Relaxed structures: Im-3m Ta(110) on P42/mnm CrO2(100)

7 cells of Ta(110) on 4 of CrO2(100), with [1-13] along [01-1]; the film is strained by −0.8% and −3.6% in the plane and +2.7% along its normal. The learned potential PET-MAD placed the film on the substrate, for up to three pairs of terminations. DFT then relaxed up to 6 Å on each side of the interface, with the rest of the substrate held and the rest of the film rigid, and the same atoms of each slab alone.

The strained slab of Im-3m Ta(110) alone (Ta35), relaxed in r2SCAN+rVV10:
35
Lattice="2.9141 4.4063 0 -8.7424 4.4063 0 0 0 22.4" pbc="T T F"
Ta 0.577 1.855 6.511
Ta -4.002 2.485 6.511
Ta -1.503 3.745 6.511
Ta -6.083 4.374 6.511
Ta 0.994 5.002 6.511
Ta -3.586 5.632 6.511
Ta -5.667 7.521 6.511
Ta -1.712 2.17 8.826
Ta 0.786 3.429 8.826
Ta -3.794 4.059 8.826
Ta -8.373 4.688 8.826
Ta -1.296 5.318 8.826
Ta -5.875 5.947 8.826
Ta -3.377 7.206 8.826
Ta 0.578 1.855 11.202
Ta -4.001 2.485 11.202
Ta -1.503 3.744 11.202
Ta -6.083 4.373 11.202
Ta 0.994 5.003 11.202
Ta -3.585 5.632 11.202
Ta -5.667 7.521 11.202
Ta -1.711 2.169 13.614
Ta 0.787 3.428 13.614
Ta -3.793 4.058 13.614
Ta -8.372 4.687 13.614
Ta -1.295 5.317 13.614
Ta -5.874 5.946 13.614
Ta -3.376 7.205 13.614
Ta 0.581 1.853 15.889
Ta -3.998 2.483 15.889
Ta -1.5 3.742 15.889
Ta -6.08 4.371 15.889
Ta 0.997 5.001 15.889
Ta -3.582 5.63 15.889
Ta -5.664 7.518 15.889
